Relaxed structures: Rb2Li2Cd2Se3S

In Rb2Li2Cd2Se3S, every Rb atom was replaced by Na, K or Cs. Each began in the structure of Rb2Li2Cd2Se3S, and the atoms and the lattice relaxed within its symmetry.

Rb2Li2Cd2Se3S (C2), relaxed in r2SCAN+D3(BJ):
{"group": "C2", "cell": {"a": 6.032, "b": 14.095, "c": 6.033, "beta": 90.2}, "sites": [["Cd", "4c", 0.2485, 0.7488, 0.248], ["Li", "4c", 0.2457, 0.7475, 0.7538], ["Rb", "2a", 0, 0.0017, 0], ["Rb", "2b", 0, 0.5012, 0.5], ["S", "2a", 0, 0.6478, 0], ["Se", "2a", 0, 0.3595, 0], ["Se", "2b", 0, 0.1385, 0.5], ["Se", "2b", 0, 0.8587, 0.5]]}

Na2Li2Cd2Se3S (C2), unstable to distortion according to a learned potential, relaxed in PBEsol:
{"group": "C2", "cell": {"a": 5.82, "b": 13.423, "c": 5.823, "beta": 90.09}, "sites": [["Cd", "4c", 0.249, 0.2496, 0.7516], ["Li", "4c", 0.2454, 0.7475, 0.7533], ["Na", "2a", 0, 0.9965, 0], ["Na", "2b", 0, 0.4972, 0.5], ["S", "2a", 0, 0.6406, 0], ["Se", "2a", 0, 0.3735, 0], ["Se", "2b", 0, 0.1276, 0.5], ["Se", "2b", 0, 0.8704, 0.5]]}

Na2Li2Cd2Se3S (C2), unstable to distortion according to a learned potential, relaxed in r2SCAN+D3(BJ):
{"group": "C2", "cell": {"a": 5.813, "b": 13.474, "c": 5.816, "beta": 90.05}, "sites": [["Cd", "4c", 0.2482, 0.2496, 0.7519], ["Li", "4c", 0.2448, 0.7474, 0.753], ["Na", "2a", 0, 0.9967, 0], ["Na", "2b", 0, 0.4978, 0.5], ["S", "2a", 0, 0.6405, 0], ["Se", "2a", 0, 0.3736, 0], ["Se", "2b", 0, 0.1277, 0.5], ["Se", "2b", 0, 0.8696, 0.5]]}

K2Li2Cd2Se3S (C2), relaxed in PBEsol:
{"group": "C2", "cell": {"a": 5.954, "b": 13.793, "c": 5.955, "beta": 90.21}, "sites": [["Cd", "4c", 0.2489, 0.7489, 0.2483], ["K", "2a", 0, 0.0012, 0], ["K", "2b", 0, 0.5005, 0.5], ["Li", "4c", 0.2458, 0.7474, 0.7538], ["S", "2a", 0, 0.6446, 0], ["Se", "2a", 0, 0.3641, 0], ["Se", "2b", 0, 0.1339, 0.5], ["Se", "2b", 0, 0.8631, 0.5]]}

K2Li2Cd2Se3S (C2), relaxed in r2SCAN+D3(BJ):
{"group": "C2", "cell": {"a": 5.957, "b": 13.816, "c": 5.958, "beta": 90.17}, "sites": [["Cd", "4c", 0.2492, 0.7489, 0.2482], ["K", "2a", 0, 0.0012, 0], ["K", "2b", 0, 0.5009, 0.5], ["Li", "4c", 0.2457, 0.7474, 0.7536], ["S", "2a", 0, 0.6442, 0], ["Se", "2a", 0, 0.3642, 0], ["Se", "2b", 0, 0.1341, 0.5], ["Se", "2b", 0, 0.8627, 0.5]]}

Cs2Li2Cd2Se3S (C2), relaxed in PBEsol:
{"group": "C2", "cell": {"a": 6.092, "b": 14.44, "c": 6.093, "beta": 90.28}, "sites": [["Cd", "4c", 0.2477, 0.7489, 0.2478], ["Cs", "2a", 0, 0.0019, 0], ["Cs", "2b", 0, 0.5012, 0.5], ["Li", "4c", 0.2455, 0.7474, 0.7542], ["S", "2a", 0, 0.6521, 0], ["Se", "2a", 0, 0.3546, 0], ["Se", "2b", 0, 0.1433, 0.5], ["Se", "2b", 0, 0.8544, 0.5]]}

Cs2Li2Cd2Se3S (C2), relaxed in r2SCAN+D3(BJ):
{"group": "C2", "cell": {"a": 6.123, "b": 14.55, "c": 6.124, "beta": 90.23}, "sites": [["Cd", "4c", 0.2478, 0.7488, 0.2478], ["Cs", "2a", 0, 0.0019, 0], ["Cs", "2b", 0, 0.5013, 0.5], ["Li", "4c", 0.2456, 0.7475, 0.7541], ["S", "2a", 0, 0.6529, 0], ["Se", "2a", 0, 0.3534, 0], ["Se", "2b", 0, 0.1446, 0.5], ["Se", "2b", 0, 0.8531, 0.5]]}

K2Li2Cd2Se3S (C2), held on the lattice of Rb2Li2Cd2Se3S, relaxed in r2SCAN:
{"group": "C2", "cell": {"a": 6.09, "b": 14.277, "c": 6.091, "beta": 90.2}, "sites": [["Cd", "4c", 0.2491, 0.7491, 0.2486], ["K", "2a", 0, 0.0005, 0], ["K", "2b", 0, 0.4997, 0.5], ["Li", "4c", 0.2451, 0.7475, 0.7544], ["S", "2a", 0, 0.6499, 0], ["Se", "2a", 0, 0.3594, 0], ["Se", "2b", 0, 0.1387, 0.5], ["Se", "2b", 0, 0.8584, 0.5]]}

K2Li2Cd2Se3S (C2), held on the lattice of Rb2Li2Cd2Se3S, relaxed in PBEsol:
{"group": "C2", "cell": {"a": 6.018, "b": 14.059, "c": 6.019, "beta": 90.24}, "sites": [["Cd", "4c", 0.2488, 0.7491, 0.2486], ["K", "2a", 0, 0.0007, 0], ["K", "2b", 0, 0.4998, 0.5], ["Li", "4c", 0.2455, 0.7474, 0.7542], ["S", "2a", 0, 0.6477, 0], ["Se", "2a", 0, 0.3614, 0], ["Se", "2b", 0, 0.1366, 0.5], ["Se", "2b", 0, 0.8607, 0.5]]}

K2Li2Cd2Se3S (C2), held on the lattice of Rb2Li2Cd2Se3S, relaxed in r2SCAN+D3(BJ):
{"group": "C2", "cell": {"a": 6.032, "b": 14.095, "c": 6.033, "beta": 90.2}, "sites": [["Cd", "4c", 0.2492, 0.749, 0.2485], ["K", "2a", 0, 0.0009, 0], ["K", "2b", 0, 0.5003, 0.5], ["Li", "4c", 0.2453, 0.7474, 0.7541], ["S", "2a", 0, 0.6475, 0], ["Se", "2a", 0, 0.3614, 0], ["Se", "2b", 0, 0.1367, 0.5], ["Se", "2b", 0, 0.8602, 0.5]]}
